Relaxed surfaces of TiSe2 (P-3m1)

Miller indices refer to the conventional cell with roughly a = 3.5 Å, c = 6.0 Å. A slab's termination, or an adsorbate's site, needn't be the most stable one. Unless it was free, the lattice is the bulk crystal's, which may come from another functional.

A (0001) slab with S added as an adsorbate (1 S, 12 Se and 6 Ti atoms), relaxed in r2SCAN+rVV10 with the first 9 atoms held:
19
Lattice="0 6.1372 0 -5.315 3.0686 0 0 0 23.8256" pbc="T T F"
Se -1.772 1.023 6.09
Se -3.543 4.091 6.09
Se 0 4.091 6.09
Ti 0 0 7.616
Ti -1.772 3.069 7.616
Ti -3.543 6.137 7.616
Se -3.543 2.046 9.136
Se 0 2.046 9.136
Se -1.772 5.114 9.136
Se -1.724 1.05 12.196
Se 0 4.037 12.196
Se -3.591 4.119 12.196
Ti -1.866 3.123 13.684
Ti 0 6.029 13.684
Ti -3.449 6.191 13.684
Se 0 2.046 15.196
Se -3.543 2.046 15.253
Se -1.772 5.114 15.253
S 0 2.046 17.281

A (0001) slab (12 Se and 6 Ti atoms), relaxed in r2SCAN+rVV10 with the first 9 atoms held:
18
Lattice="0 6.1372 0 -5.315 3.0686 0 0 0 23.8256" pbc="T T F"
Se -1.772 1.023 6.09
Se -3.543 4.091 6.09
Se 0 4.091 6.09
Ti 0 0 7.616
Ti -1.772 3.069 7.616
Ti -3.543 6.137 7.616
Se -3.543 2.046 9.136
Se 0 2.046 9.136
Se -1.772 5.114 9.136
Se -1.765 1.019 12.215
Se -3.536 4.088 12.215
Se -5.308 7.156 12.215
Ti -5.308 3.065 13.736
Ti -1.765 3.065 13.735
Ti -3.537 6.134 13.735
Se -3.536 2.042 15.264
Se -5.308 5.11 15.263
Se -1.764 5.11 15.263

A (0001) slab with S added as an adsorbate (1 S, 12 Se and 6 Ti atoms), relaxed in RPBE with the first 9 atoms held:
19
Lattice="0 6.1372 0 -5.315 3.0686 0 0 0 23.8733" pbc="T T F"
Se -1.772 1.023 4.977
Se -3.543 4.091 4.977
Se 0 4.091 4.977
Ti 0 0 6.544
Ti -1.772 3.069 6.544
Ti -3.543 6.137 6.544
Se -3.543 2.046 8.111
Se 0 2.046 8.111
Se -1.772 5.114 8.111
Se -3.7 4.109 13.34
Se -0.109 4.194 13.34
Se -1.974 7.262 13.339
Ti -1.832 3.201 14.872
Ti -3.7 6.101 14.87
Ti -0.253 6.269 14.874
Se -3.697 8.254 16.448
Se -0.156 2.122 16.476
Se -1.929 5.19 16.476
S -3.707 8.259 18.561
